Relaxed point defects in Al5Te3Sb3 (P2221)

Each is one defect in a periodic cell, named by the atoms that it adds and removes. Nearby atoms may have rearranged, and its site needn't be the most stable one. Unless it was free, the lattice is the bulk crystal's, which may come from another functional.

One Te vacancy (Al40Sb24Te23, charge +2), relaxed in r2SCAN+rVV10:
87
Lattice="0 12.2745 0 0 6.1372 -12.1591 -17.8937 0 0" pbc="T T T"
Al -16.627 15.335 -12.157
Al -4.262 15.361 -12.152
Al -13.552 18.37 -12.137
Te -2.761 10.811 -10.693
Sb -5.846 13.826 -10.669
Te -2.688 16.99 -10.708
Sb -12.037 7.66 -10.642
Sb -5.859 7.656 -10.634
Sb -8.949 10.74 -10.641
Te -15.133 10.814 -10.59
Te -17.89 13.686 -10.64
Sb -12.052 13.83 -10.609
Sb -8.949 16.869 -10.638
Te -15.205 16.995 -10.574
Al -10.49 6.127 -9.118
Al -4.339 6.094 -9.142
Al -13.558 9.175 -9.104
Al -7.4 9.207 -9.112
Al -10.483 12.281 -9.119
Al -4.355 12.326 -9.093
Al -7.389 15.342 -9.119
Al -1.262 15.332 -9.124
Al -13.633 15.367 -9.127
Al -1.775 9.535 -8.648
Te -15.2 7.61 -7.694
Te -17.775 10.839 -7.696
Te -15.162 13.722 -7.677
Sb -12.068 4.607 -7.616
Sb -5.843 4.589 -7.575
Te -0.013 4.717 -7.61
Sb -8.955 7.671 -7.6
Sb -12.044 10.749 -7.613
Sb -5.841 10.734 -7.577
Sb -8.933 13.806 -7.598
Te -2.719 13.717 -7.524
Te -2.759 7.49 -7.428
Al -13.609 6.138 -6.103
Al -7.416 6.126 -6.085
Al -10.509 9.199 -6.077
Al -13.583 12.271 -6.09
Al -7.397 12.27 -6.062
Al -16.636 15.337 -6.104
Al -10.499 15.345 -6.1
Al -4.286 15.326 -6.071
Al -16.614 9.189 -6.032
Al -4.344 9.201 -5.997
Sb -8.951 4.587 -4.563
Te -2.729 4.688 -4.631
Te -0.021 7.55 -4.561
Sb -12.073 7.66 -4.569
Sb -8.947 10.726 -4.558
Te -2.726 10.805 -4.608
Te -17.875 13.682 -4.563
Sb -12.017 13.779 -4.58
Sb -5.825 13.792 -4.553
Te -15.177 4.672 -4.51
Sb -5.881 7.637 -4.535
Te -15.163 10.831 -4.488
Al -1.283 3.038 -3.086
Al -13.555 3.07 -3.122
Al -10.5 6.134 -3.06
Al -7.385 3.06 -3.044
Al -4.308 6.13 -3.029
Al -13.608 9.194 -3.049
Al -7.401 9.205 -3.019
Al -1.259 9.197 -3.015
Al -10.477 12.266 -3.035
Al -4.292 12.269 -3.015
Te -15.131 1.356 -1.687
Te -15.176 7.583 -1.599
Sb -8.942 1.534 -1.519
Sb -12.058 4.6 -1.541
Sb -5.851 4.608 -1.509
Sb -8.966 7.666 -1.52
Sb -12.049 10.728 -1.545
Sb -5.831 10.737 -1.503
Te -17.883 10.852 -1.513
Te -2.696 1.459 -1.421
Te -0.123 4.694 -1.427
Te -2.727 7.575 -1.437
Al -16.117 3.399 -0.471
Al -4.337 3.032 -0.015
Al -10.497 3.071 -0.009
Al -7.41 6.14 -0.003
Al -13.541 6.194 -0.027
Al -10.505 9.205 0.001
Al -7.405 12.262 0

One Te vacancy (Al40Sb24Te23, charge -2), loosely relaxed in r2SCAN+rVV10:
87
Lattice="0 12.2745 0 0 6.1372 -12.1591 -17.8937 0 0" pbc="T T T"
Al -13.528 6.186 -12.153
Al -7.449 18.358 -12.157
Al -10.582 9.18 -12.144
Al -4.298 9.185 -12.141
Al -7.426 12.259 -12.145
Al -10.63 15.223 -12.137
Al -15.893 9.844 -11.785
Te -17.604 7.956 -10.761
Sb -5.869 7.625 -10.651
Te -2.739 10.817 -10.703
Sb -12.286 13.593 -10.747
Te -17.825 13.683 -10.67
Sb -5.84 13.8 -10.655
Sb -9.013 16.798 -10.653
Te -2.698 16.934 -10.675
Sb -8.984 10.721 -10.639
Te -15.145 16.978 -10.599
Sb -12.108 7.709 -10.538
Al -14.152 9.314 -9.492
Al -13.594 15.309 -9.183
Al -10.508 6.136 -9.146
Al -4.293 6.131 -9.114
Al -7.412 9.187 -9.126
Al -1.148 9.27 -9.135
Al -10.631 12.223 -9.146
Al -4.314 12.262 -9.121
Al -7.405 15.323 -9.121
Al -1.208 15.288 -9.106
Sb -12.233 10.603 -7.779
Te -15.138 13.742 -7.663
Sb -12.053 4.58 -7.638
Sb -5.833 4.59 -7.578
Te -17.884 4.686 -7.597
Te -15.178 7.53 -7.607
Te -2.684 7.612 -7.576
Sb -8.957 7.655 -7.595
Sb -5.849 10.723 -7.593
Te -17.759 10.907 -7.627
Sb -8.998 13.764 -7.648
Te -2.725 13.694 -7.52
Al -10.6 9.217 -6.168
Al -16.594 3.063 -6.054
Al -4.259 3.063 -6.05
Al -13.586 6.116 -6.082
Al -7.406 6.125 -6.071
Al -16.572 9.201 -6.082
Al -4.265 9.193 -6.091
Al -13.54 12.222 -6.15
Al -7.43 12.256 -6.098
Al -10.51 15.32 -6.1
Sb -8.962 4.583 -4.556
Sb -5.819 7.646 -4.568
Te -0.047 7.595 -4.603
Sb -12.043 7.655 -4.557
Sb -8.971 10.691 -4.604
Te -2.729 10.822 -4.619
Sb -12.027 13.747 -4.578
Sb -5.858 13.794 -4.578
Te -2.692 4.638 -4.547
Te -15.118 4.655 -4.474
Te -15.141 10.87 -4.5
Te -17.876 13.728 -4.501
Al -13.588 9.241 -3.074
Al -7.39 9.195 -3.056
Al -13.526 3.041 -3.047
Al -7.399 3.058 -3.029
Al -10.512 6.123 -3.015
Al -4.285 6.12 -3.021
Al -1.238 9.219 -3.024
Al -10.462 12.245 -3.045
Al -4.29 12.301 -3.027
Al -1.103 3.122 -2.882
Te -15.182 7.674 -1.694
Sb -8.966 1.534 -1.502
Sb -12.099 4.639 -1.495
Sb -5.847 4.599 -1.495
Sb -8.952 7.671 -1.517
Sb -12.04 10.745 -1.53
Sb -5.837 10.742 -1.519
Te -0.018 10.896 -1.51
Te -2.705 1.452 -1.402
Te -15.095 1.693 -1.391
Te -17.729 4.796 -1.436
Te -2.707 7.578 -1.435
Al -14.111 5.805 -0.017
Al -16.589 9.23 -0.048
Al -4.269 9.205 -0.002

One Te vacancy (Al40Sb24Te23, charge +1, atomic moments summing to 0.3 μB), loosely relaxed in r2SCAN+rVV10:
87
Lattice="0 12.2745 0 0 6.1372 -12.1591 -17.8937 0 0" pbc="T T T"
Al -7.397 12.274 -12.158
Al -10.511 15.334 -12.154
Al -4.271 15.358 -12.152
Al -7.398 18.401 -12.158
Al -13.56 18.378 -12.145
Te -2.717 10.806 -10.732
Sb -5.831 13.811 -10.654
Te -2.695 16.984 -10.707
Sb -12.045 7.662 -10.636
Sb -5.848 7.658 -10.634
Sb -8.946 10.738 -10.64
Te -15.179 10.804 -10.568
Te -17.885 13.69 -10.634
Sb -12.068 13.812 -10.621
Sb -8.949 16.867 -10.641
Te -15.196 16.984 -10.575
Al -10.49 6.128 -9.119
Al -4.326 6.101 -9.126
Al -13.585 9.181 -9.106
Al -7.398 9.202 -9.113
Al -10.491 12.278 -9.124
Al -4.31 12.269 -9.119
Al -7.388 15.334 -9.126
Al -1.264 15.334 -9.12
Al -13.625 15.36 -9.124
Al -2.051 9.802 -8.38
Te -17.708 10.818 -7.759
Te -15.19 7.597 -7.681
Te -15.157 13.732 -7.661
Sb -12.059 4.602 -7.612
Sb -5.851 4.587 -7.583
Te -0.011 4.719 -7.609
Sb -8.952 7.666 -7.596
Sb -12.051 10.744 -7.616
Sb -5.835 10.726 -7.588
Sb -8.934 13.8 -7.605
Te -2.718 13.711 -7.531
Te -2.724 7.448 -7.438
Al -13.605 6.128 -6.096
Al -7.407 6.126 -6.078
Al -16.622 9.202 -6.056
Al -10.515 9.194 -6.079
Al -4.3 9.171 -6.062
Al -13.577 12.272 -6.081
Al -7.398 12.257 -6.075
Al -16.64 15.343 -6.089
Al -10.494 15.337 -6.098
Al -4.29 15.322 -6.084
Sb -8.948 4.584 -4.563
Te -2.741 4.675 -4.629
Te -0.008 7.561 -4.561
Sb -12.068 7.652 -4.558
Sb -5.864 7.653 -4.55
Sb -8.948 10.719 -4.56
Te -2.727 10.793 -4.624
Sb -12.023 13.792 -4.568
Sb -5.83 13.785 -4.563
Te -15.172 4.668 -4.493
Te -15.156 10.822 -4.491
Te -17.879 13.691 -4.549
Al -13.587 3.043 -3.07
Al -1.288 3.045 -3.065
Al -7.383 3.054 -3.044
Al -10.495 6.124 -3.049
Al -4.315 6.128 -3.035
Al -13.609 9.192 -3.043
Al -7.402 9.193 -3.025
Al -1.259 9.202 -3.02
Al -10.478 12.265 -3.04
Al -4.297 12.254 -3.029
Te -15.155 1.328 -1.678
Te -15.175 7.576 -1.592
Sb -8.942 1.53 -1.517
Sb -12.056 4.591 -1.534
Sb -5.845 4.596 -1.508
Sb -8.962 7.661 -1.512
Sb -12.047 10.729 -1.542
Sb -5.839 10.731 -1.508
Te -17.88 10.855 -1.513
Te -2.709 1.435 -1.431
Te -0.198 4.69 -1.38
Te -2.736 7.585 -1.447
Al -15.896 3.635 -0.717
Al -4.313 3.037 -0.012
Al -10.496 3.066 -0.004
Al -13.58 6.141 -0.007
Al -16.626 9.196 -0.001

One Te vacancy (Al40Sb24Te23, charge -1, atomic moments summing to 0.4 μB), loosely relaxed in r2SCAN+rVV10:
87
Lattice="0 12.2745 0 0 6.1372 -12.1591 -17.8937 0 0" pbc="T T T"
Al -7.42 12.266 -12.15
Al -10.62 15.236 -12.15
Al -4.299 9.189 -12.14
Al -14.016 11.922 -12.116
Al -15.949 9.779 -11.868
Sb -5.869 7.629 -10.651
Te -17.528 7.942 -10.69
Te -2.735 10.823 -10.708
Sb -12.261 13.613 -10.733
Sb -5.842 13.808 -10.654
Sb -9.021 16.816 -10.653
Te -2.702 16.947 -10.682
Sb -12.117 7.693 -10.608
Sb -8.982 10.724 -10.647
Te -17.84 13.672 -10.645
Te -15.155 16.956 -10.601
Al -13.999 9.259 -9.397
Al -10.602 12.24 -9.154
Al -13.606 15.303 -9.174
Al -10.527 6.144 -9.136
Al -4.294 6.134 -9.113
Al -7.407 9.194 -9.132
Al -1.152 9.288 -9.127
Al -4.31 12.271 -9.116
Al -7.403 15.337 -9.118
Al -1.228 15.296 -9.107
Sb -12.219 10.651 -7.759
Te -15.163 13.742 -7.663
Sb -12.064 4.577 -7.642
Sb -5.83 4.596 -7.568
Te -0.006 4.698 -7.602
Te -15.187 7.546 -7.626
Te -2.672 7.616 -7.582
Sb -8.964 7.663 -7.607
Sb -5.844 10.725 -7.596
Te -17.765 10.924 -7.618
Sb -8.988 13.774 -7.641
Te -2.724 13.701 -7.511
Al -10.6 9.207 -6.166
Al -16.615 3.074 -6.061
Al -13.585 6.116 -6.09
Al -7.416 6.128 -6.073
Al -16.591 9.216 -6.075
Al -4.258 9.198 -6.095
Al -13.58 12.234 -6.131
Al -7.416 12.265 -6.098
Al -10.511 15.326 -6.103
Al -4.249 3.071 -6.037
Sb -8.97 4.587 -4.553
Te -0.034 7.591 -4.591
Sb -12.058 7.656 -4.564
Sb -5.823 7.652 -4.581
Sb -8.979 10.702 -4.619
Te -2.722 10.829 -4.622
Sb -12.039 13.753 -4.591
Sb -5.845 13.797 -4.569
Te -15.135 4.669 -4.488
Te -2.679 4.652 -4.534
Te -15.151 10.849 -4.477
Te -17.87 13.727 -4.499
Al -13.547 3.044 -3.072
Al -7.394 9.2 -3.07
Al -10.479 12.246 -3.058
Al -7.395 3.061 -3.033
Al -10.516 6.138 -3.024
Al -4.292 6.128 -3.023
Al -13.609 9.197 -3.05
Al -1.243 9.222 -3.026
Al -4.28 12.299 -3.019
Al -1.103 3.108 -2.876
Te -15.185 7.604 -1.634
Sb -8.967 1.527 -1.518
Sb -12.104 4.629 -1.516
Sb -5.846 4.603 -1.497
Sb -8.952 7.674 -1.523
Sb -12.052 10.729 -1.546
Sb -5.842 10.744 -1.524
Te -17.887 10.881 -1.512
Te -2.693 1.453 -1.388
Te -15.117 1.654 -1.445
Te -17.736 4.806 -1.414
Te -2.712 7.585 -1.439
Al -10.565 3.056 -0.013
Al -16.608 9.2 -0.034
Al -4.275 9.21 -0.004
Al -7.447 12.228 -0.003
Al -13.565 12.285 -0.027

One Sb vacancy (Al40Sb23Te24, charge -3), relaxed in r2SCAN+rVV10:
87
Lattice="0 12.2745 0 0 6.1372 -12.1591 -17.8937 0 0" pbc="T T T"
Al -4.321 9.204 -12.155
Al -16.536 15.371 -12.125
Al -10.868 8.889 -11.567
Al -13.163 6.565 -11.307
Te -17.854 7.597 -10.682
Sb -5.888 7.663 -10.664
Sb -8.986 10.701 -10.68
Te -2.753 10.812 -10.689
Te -0.017 13.714 -10.669
Sb -5.866 13.795 -10.658
Te -2.743 16.947 -10.695
Te -15.095 10.845 -10.586
Sb -12.028 13.806 -10.627
Sb -8.967 16.899 -10.629
Te -15.101 16.945 -10.52
Al -13.282 8.889 -9.892
Al -10.854 6.399 -9.768
Al -4.343 6.142 -9.138
Al -7.458 9.206 -9.114
Al -1.219 9.199 -9.128
Al -10.487 12.229 -9.115
Al -4.348 12.26 -9.112
Al -7.423 15.348 -9.136
Al -1.251 15.329 -9.099
Al -13.571 15.358 -9.08
Sb -9.144 7.598 -7.812
Sb -12.112 10.551 -7.832
Sb -11.968 4.733 -7.737
Te -15.025 7.602 -7.717
Te -15.125 13.701 -7.658
Sb -5.874 4.607 -7.598
Te -2.744 7.588 -7.557
Sb -5.882 10.732 -7.575
Te -17.865 10.811 -7.574
Sb -8.968 13.815 -7.601
Te -0.009 4.665 -7.536
Te -2.768 13.72 -7.521
Al -7.544 6.151 -6.202
Al -10.545 9.176 -6.161
Al -13.513 12.152 -6.188
Al -10.556 3.116 -6.135
Al -4.345 3.064 -6.065
Al -13.54 6.157 -6.112
Al -16.493 9.136 -6.128
Al -4.308 9.196 -6.086
Al -7.448 12.276 -6.062
Al -16.549 15.313 -6.043
Sb -8.978 4.605 -4.573
Te -2.76 4.666 -4.625
Te -17.874 7.561 -4.585
Sb -5.92 7.64 -4.648
Sb -9.013 10.731 -4.571
Te -2.741 10.814 -4.632
Sb -12.046 13.759 -4.606
Te -15.069 4.655 -4.488
Sb -12.049 7.705 -4.486
Te -15.102 10.813 -4.516
Te -17.819 13.688 -4.479
Sb -5.907 13.815 -4.53
Al -4.371 6.134 -3.08
Al -7.416 9.205 -3.08
Al -1.216 9.206 -3.052
Al -4.327 12.274 -3.05
Al -13.522 3.044 -2.983
Al -7.496 3.059 -2.972
Al -1.245 3.07 -3.03
Al -10.516 6.109 -2.995
Al -10.511 12.291 -2.969
Al -13.517 9.335 -2.914
Te -15.109 7.631 -1.598
Te -2.749 1.453 -1.455
Sb -5.871 4.611 -1.515
Te -17.888 4.726 -1.531
Te -2.774 7.599 -1.501
Sb -8.956 7.689 -1.533
Sb -5.867 10.748 -1.532
Te -17.848 10.842 -1.524
Sb -9.103 1.629 -1.374
Sb -11.938 4.506 -1.414
Te -14.858 1.459 -1.306
Sb -12.111 10.97 -1.289
Al -16.526 3.114 -0.033
Al -13.537 6.125 -0.041
Al -7.451 6.126 0
Al -4.316 9.207 -0.009
Al -10.509 9.25 -0.017
Al -7.471 12.278 -0.045

One Sb vacancy (Al40Sb23Te24, charge +1), relaxed in r2SCAN+rVV10:
87
Lattice="0 12.2745 0 0 6.1372 -12.1591 -17.8937 0 0" pbc="T T T"
Al -13.592 12.265 -12.15
Al -16.654 9.193 -12.146
Al -13.413 6.312 -11.965
Al -10.637 9.058 -12.024
Sb -5.84 7.668 -10.653
Te -2.747 10.855 -10.708
Sb -5.901 13.802 -10.659
Sb -9.008 16.936 -10.664
Te -2.735 16.924 -10.71
Te -0.031 7.548 -10.632
Sb -9.011 10.668 -10.632
Te -17.817 13.73 -10.636
Sb -12.063 13.806 -10.621
Te -15.045 10.683 -10.545
Te -15.111 17.041 -10.546
Al -13.402 8.988 -9.292
Al -10.607 6.266 -9.249
Al -4.3 6.132 -9.127
Al -7.382 9.207 -9.114
Al -1.283 9.22 -9.125
Al -10.494 12.266 -9.119
Al -4.332 12.295 -9.113
Al -1.251 15.332 -9.105
Al -13.614 15.364 -9.121
Al -7.424 15.381 -9.125
Sb -12.07 4.691 -7.662
Te -15.091 7.562 -7.743
Sb -12.024 10.644 -7.675
Te -15.16 13.728 -7.693
Sb -5.851 4.607 -7.597
Te -17.887 4.703 -7.578
Sb -9.013 7.688 -7.647
Sb -5.855 10.755 -7.583
Te -17.875 10.873 -7.641
Sb -8.955 13.82 -7.615
Te -2.735 7.59 -7.531
Te -2.739 13.722 -7.511
Al -13.593 12.212 -6.165
Al -10.513 3.104 -6.136
Al -4.312 3.063 -6.062
Al -7.448 6.118 -6.117
Al -13.584 6.172 -6.054
Al -16.593 9.222 -6.146
Al -4.296 9.207 -6.083
Al -7.414 12.284 -6.075
Al -16.603 15.333 -6.067
Al -10.513 9.186 -6.039
Sb -8.981 4.597 -4.562
Te -2.731 4.674 -4.63
Te -17.857 7.564 -4.621
Sb -5.88 7.658 -4.606
Sb -8.949 10.735 -4.554
Te -2.728 10.827 -4.645
Sb -12.063 13.786 -4.641
Te -15.149 4.691 -4.487
Sb -12.066 7.681 -4.461
Te -15.147 10.819 -4.524
Te -17.789 13.702 -4.459
Sb -5.878 13.804 -4.535
Al -13.6 3.04 -3.081
Al -4.326 6.133 -3.065
Al -1.231 9.208 -3.076
Al -10.504 12.292 -3.074
Al -7.433 3.084 -3.009
Al -1.249 3.08 -3.013
Al -10.5 6.098 -2.986
Al -7.389 9.195 -3.041
Al -13.622 9.264 -2.97
Al -4.301 12.272 -3.04
Te -15.165 7.599 -1.574
Te -17.877 10.868 -1.551
Te -15.053 1.445 -1.475
Sb -9.014 1.527 -1.477
Sb -12.073 4.523 -1.474
Sb -5.854 4.607 -1.51
Te -17.871 4.734 -1.498
Te -2.732 7.588 -1.493
Sb -8.961 7.672 -1.511
Sb -5.839 10.734 -1.516
Sb -12.042 10.838 -1.463
Te -2.728 1.451 -1.443
Al -4.285 3.076 0
Al -7.445 6.099 -0.007
Al -10.521 9.207 -0.004
Al -4.299 9.177 -0.011
Al -16.593 9.264 -0.011
Al -7.395 12.276 -0.017

One Sb vacancy (Al40Sb23Te24, charge -1), relaxed in r2SCAN+rVV10:
87
Lattice="0 12.2745 0 0 6.1372 -12.1591 -17.8937 0 0" pbc="T T T"
Al -13.536 12.194 -12.151
Al -16.57 15.339 -12.155
Al -10.552 15.429 -12.156
Al -10.47 8.701 -11.673
Al -13.634 6.658 -11.634
Te -17.88 7.6 -10.671
Sb -5.856 7.664 -10.658
Te -2.753 10.829 -10.691
Sb -8.96 16.938 -10.652
Te -2.734 16.935 -10.696
Te -15.137 10.749 -10.576
Sb -8.945 10.681 -10.638
Te -17.868 13.697 -10.645
Sb -12.04 13.799 -10.624
Sb -5.88 13.805 -10.648
Te -15.177 16.958 -10.529
Al -10.478 6.66 -9.637
Al -13.666 8.662 -9.627
Al -4.321 6.133 -9.129
Al -7.351 9.241 -9.079
Al -1.243 9.221 -9.115
Al -10.53 12.177 -9.121
Al -4.33 12.29 -9.106
Al -1.241 15.323 -9.101
Al -13.545 15.426 -9.116
Al -7.439 15.355 -9.129
Sb -11.95 4.913 -7.859
Sb -12.143 10.433 -7.861
Sb -8.96 7.682 -7.65
Te -15.087 13.753 -7.696
Sb -5.865 4.593 -7.597
Te -15.184 7.523 -7.641
Te -17.87 10.859 -7.59
Sb -9.003 13.798 -7.627
Te -0.011 4.671 -7.541
Te -2.736 7.594 -7.543
Sb -5.84 10.78 -7.542
Te -2.738 13.719 -7.519
Al -10.552 3.193 -6.231
Al -13.523 12.128 -6.243
Al -7.449 6.121 -6.11
Al -13.52 6.186 -6.084
Al -16.58 9.204 -6.085
Al -10.55 9.159 -6.099
Al -4.283 9.211 -6.069
Al -7.461 12.292 -6.056
Al -16.549 15.323 -6.058
Al -4.318 15.332 -6.08
Sb -12.042 13.788 -4.698
Sb -8.998 4.601 -4.568
Te -2.761 4.684 -4.643
Te -17.87 7.558 -4.569
Sb -5.879 7.662 -4.604
Sb -9.022 10.734 -4.558
Te -2.713 10.821 -4.624
Sb -5.878 13.807 -4.551
Te -15.051 4.669 -4.497
Te -15.093 10.831 -4.518
Te -17.825 13.699 -4.51
Sb -12.042 7.676 -4.399
Al -1.261 3.085 -3.06
Al -4.335 6.143 -3.057
Al -7.432 9.191 -3.066
Al -4.309 12.269 -3.053
Al -13.541 3.006 -3.026
Al -7.425 3.091 -3.029
Al -1.236 9.195 -3.039
Al -10.535 12.316 -3.019
Al -10.527 6.017 -2.897
Al -13.55 9.342 -2.881
Te -0.038 4.775 -1.566
Te -15.091 7.585 -1.576
Te -15.137 1.463 -1.523
Sb -8.951 1.538 -1.492
Te -2.741 1.465 -1.465
Sb -5.864 4.628 -1.512
Te -2.741 7.581 -1.468
Sb -8.998 7.698 -1.499
Sb -5.828 10.706 -1.548
Te -17.845 10.832 -1.535
Sb -11.952 4.322 -1.295
Sb -12.151 11.05 -1.272
Al -16.653 3.135 -0.064
Al -7.373 12.239 -0.052
Al -4.306 3.075 -0.001
Al -7.45 6.135 0
Al -4.297 9.184 -0.003

One Sb vacancy (Al40Sb23Te24, charge -2, atomic moments summing to 0.4 μB), loosely relaxed in r2SCAN+rVV10:
87
Lattice="0 12.2745 0 0 6.1372 -12.1591 -17.8937 0 0" pbc="T T T"
Al -16.539 15.381 -12.138
Al -10.671 8.772 -11.644
Al -13.317 6.642 -11.427
Te -17.875 7.595 -10.673
Sb -5.871 7.661 -10.664
Sb -8.972 10.681 -10.664
Te -2.753 10.824 -10.695
Te -17.88 13.723 -10.665
Sb -5.879 13.799 -10.654
Te -2.74 16.941 -10.698
Te -15.127 10.803 -10.569
Sb -12.036 13.806 -10.626
Sb -8.974 16.925 -10.644
Te -15.111 16.974 -10.522
Al -10.731 6.536 -9.754
Al -13.507 8.782 -9.678
Al -4.334 6.136 -9.135
Al -7.412 9.213 -9.099
Al -1.236 9.212 -9.123
Al -10.51 12.203 -9.127
Al -4.341 12.275 -9.111
Al -1.246 15.33 -9.101
Al -13.56 15.391 -9.093
Al -7.439 15.356 -9.136
Sb -11.962 4.816 -7.797
Sb -9.081 7.624 -7.765
Sb -12.119 10.498 -7.836
Te -15.116 7.563 -7.675
Te -15.11 13.726 -7.678
Sb -5.872 4.598 -7.599
Te -2.741 7.59 -7.551
Te -17.873 10.839 -7.583
Sb -5.865 10.75 -7.565
Sb -8.99 13.805 -7.617
Te -0.008 4.668 -7.535
Te -2.751 13.72 -7.521
Al -10.561 3.15 -6.182
Al -7.51 6.141 -6.172
Al -13.522 12.145 -6.213
Al -13.529 6.165 -6.095
Al -16.543 9.18 -6.101
Al -10.542 9.154 -6.132
Al -4.299 9.201 -6.081
Al -7.454 12.283 -6.066
Al -4.33 15.336 -6.075
Al -16.549 15.316 -6.047
Sb -8.992 4.604 -4.576
Te -2.755 4.672 -4.636
Te -17.873 7.562 -4.576
Sb -5.906 7.647 -4.633
Sb -9.014 10.726 -4.573
Te -2.729 10.816 -4.631
Sb -12.043 13.768 -4.647
Te -15.061 4.659 -4.487
Te -15.096 10.827 -4.513
Te -17.809 13.692 -4.481
Sb -5.89 13.809 -4.547
Sb -12.05 7.69 -4.441
Al -4.352 6.137 -3.075
Al -7.421 9.197 -3.074
Al -4.319 12.27 -3.055
Al -13.531 3.02 -3
Al -7.455 3.078 -3.011
Al -1.25 3.076 -3.041
Al -1.223 9.207 -3.045
Al -10.516 12.295 -3
Al -10.525 6.061 -2.946
Al -13.53 9.345 -2.892
Te -15.099 7.617 -1.583
Te -2.745 1.456 -1.462
Sb -5.864 4.618 -1.517
Te -0.007 4.745 -1.546
Te -2.756 7.59 -1.491
Sb -8.973 7.688 -1.521
Sb -5.845 10.726 -1.54
Te -17.847 10.849 -1.53
Te -14.953 1.453 -1.366
Sb -9.019 1.583 -1.447
Sb -11.951 4.419 -1.355
Sb -12.115 11.009 -1.274
Al -7.423 12.257 -0.052
Al -16.585 3.116 -0.04
Al -4.312 3.068 -0.001
Al -13.542 6.091 -0.011
Al -7.452 6.123 -0.003
Al -4.306 9.192 -0.007
Al -10.522 9.263 -0.01

One Sb vacancy (Al40Sb23Te24, charge -4, atomic moments summing to 0.4 μB), relaxed in r2SCAN+rVV10:
87
Lattice="0 12.2745 0 0 6.1372 -12.1591 -17.8937 0 0" pbc="T T T"
Al -4.331 9.199 -12.151
Al -7.484 12.235 -12.134
Al -16.503 15.382 -12.11
Al -10.966 8.758 -11.594
Al -13.07 6.671 -11.494
Te -17.861 7.609 -10.69
Sb -5.896 7.659 -10.66
Sb -9.042 10.64 -10.703
Te -2.761 10.812 -10.688
Te -17.887 13.715 -10.663
Sb -5.89 13.795 -10.655
Te -2.752 16.944 -10.69
Te -15.036 10.787 -10.572
Sb -12.024 13.801 -10.629
Te -15.041 16.973 -10.574
Sb -9.039 16.958 -10.581
Al -13.134 8.801 -9.815
Al -10.955 6.571 -9.724
Al -7.455 15.377 -9.154
Al -4.354 6.14 -9.132
Al -7.477 9.204 -9.113
Al -1.218 9.204 -9.13
Al -10.486 12.213 -9.122
Al -4.358 12.267 -9.116
Al -1.243 15.327 -9.107
Al -13.559 15.38 -9.097
Sb -9.11 7.594 -7.765
Sb -12.108 10.576 -7.791
Sb -11.958 4.745 -7.744
Te -15.024 7.603 -7.713
Te -15.11 13.715 -7.657
Sb -5.881 4.606 -7.59
Te -0.005 4.674 -7.556
Te -2.748 7.592 -7.559
Sb -5.882 10.73 -7.581
Te -17.866 10.81 -7.569
Sb -8.967 13.814 -7.609
Te -2.767 13.719 -7.531
Al -7.52 6.165 -6.163
Al -10.525 9.183 -6.155
Al -13.497 12.179 -6.163
Al -10.559 3.121 -6.141
Al -4.339 3.065 -6.071
Al -13.544 6.138 -6.124
Al -16.485 9.132 -6.128
Al -4.306 9.202 -6.083
Al -7.445 12.276 -6.071
Al -16.545 15.325 -6.058
Sb -8.968 4.597 -4.567
Te -2.761 4.668 -4.615
Te -17.882 7.569 -4.579
Sb -5.892 7.648 -4.619
Sb -8.992 10.726 -4.569
Te -2.744 10.815 -4.613
Sb -12.038 13.779 -4.586
Te -15.086 4.666 -4.492
Sb -12.042 7.681 -4.516
Te -15.101 10.81 -4.516
Te -17.841 13.701 -4.511
Sb -5.897 13.811 -4.541
Al -4.362 6.132 -3.056
Al -7.414 9.199 -3.06
Al -7.494 3.04 -2.972
Al -13.537 3.064 -2.984
Al -1.241 3.072 -3.026
Al -10.523 6.101 -2.997
Al -1.218 9.205 -3.035
Al -13.505 9.299 -2.951
Al -10.498 12.276 -2.98
Al -4.34 12.272 -3.039
Te -15.101 7.623 -1.592
Te -2.754 1.454 -1.455
Sb -5.881 4.609 -1.507
Te -0.008 4.724 -1.513
Te -2.768 7.598 -1.478
Sb -8.963 7.685 -1.518
Sb -5.877 10.749 -1.509
Te -17.856 10.837 -1.506
Te -14.934 1.455 -1.405
Sb -9.098 1.612 -1.387
Sb -11.935 4.498 -1.42
Sb -12.114 10.933 -1.349
Al -16.497 3.116 -0.031
Al -13.529 6.106 -0.035
Al -4.327 9.2 0.001
Al -10.512 9.271 -0.006
Al -7.501 12.266 -0.02
